Computed properties of Tl4H2SeSBr2 (Pm)

Tl4H2SeSBr2 was built from Tl2HSBr (P21/m; itself a constructed crystal) by replacing 50% of the S by Se in an ordered pattern.

r2SCAN: meta-GGA DFT (our DFT code), gave the structure
G0W0@HSE06: many-body GW (VASP), at the r2SCAN geometry

Computing times, on virtual CPUs of a shared Intel Xeon server
Method | k-points | One run
r2SCAN (our DFT code) | 5×6×3 | not given
GLLB-SC (GPAW) | 5×6×3 | 3.7 min on 6 CPUs
TASK (GPAW) | 5×6×3 | 6.5 min on 8 CPUs
DSH (VASP) | 3×3×2 | not given
HSE06 (VASP) | 3×3×2 | not given
G0W0@HSE06 (VASP) | 2×3×1 | not given
evGW0@PBEsol (VASP) | 2×3×1 | not given
One run is the wall time to compute the 10-atom cell from scratch, at fixed geometry with those k-points, plus any analysis of its bands, orbitals and charges, which differs between methods. One run of DSH (VASP) leaves out the run for its permittivity.

The G0W0@HSE06 k-mesh misses a band edge, which was reached by a step of 0.21 eV along the r2SCAN bands. Spin-orbit coupling is left out of the properties listed below, though the crystal holds Tl. The formation energy's elemental references include the Br2 molecule and the S8 molecule.

data_Tl4H2SeSBr2
_symmetry_space_group_name_H-M 'Pm'
_symmetry_Int_Tables_number 6
_cell_length_a 6.611
_cell_length_b 4.741
_cell_length_c 9.41
_cell_angle_alpha 90
_cell_angle_beta 109.59
_cell_angle_gamma 90
loop_
_atom_site_label
_atom_site_fract_x
_atom_site_fract_y
_atom_site_fract_z
H1 0.557 0.5 0.7747
H2 0.4314 0 0.23
Se1 0.7895 0.5 0.8014
S1 0.2164 0 0.1958
Br1 0.7591 0.5 0.2966
Br2 0.2409 0 0.6987
Tl1 0.2571 0.5 0.4337
Tl2 0.7432 0 0.559
Tl3 0.2885 0.5 0.0069
Tl4 0.717 0 0.0033

Property | Method and value
Band gap (eV) | r2SCAN gives 2.03, G0W0@HSE06 gives 2.92
Formation energy (eV/atom) | r2SCAN gives −0.587
Volume per atom (Å³) | r2SCAN gives 27.79
Harmonic-mean electron mass (m_e) | r2SCAN gives 0.318

In r2SCAN the gap is indirect. The self-consistent evGW0@PBEsol in the program VASP gives a band gap of 2.70 eV. Local-orbital LDA in the program CP2K disagrees on the volume per atom, giving 24.53 Å³. The machine-learned potential MACE-MPA-0 disagrees on the volume per atom, giving 30.08 Å³.

At 0 K, r2SCAN finds a vibration that is very soft or unstable.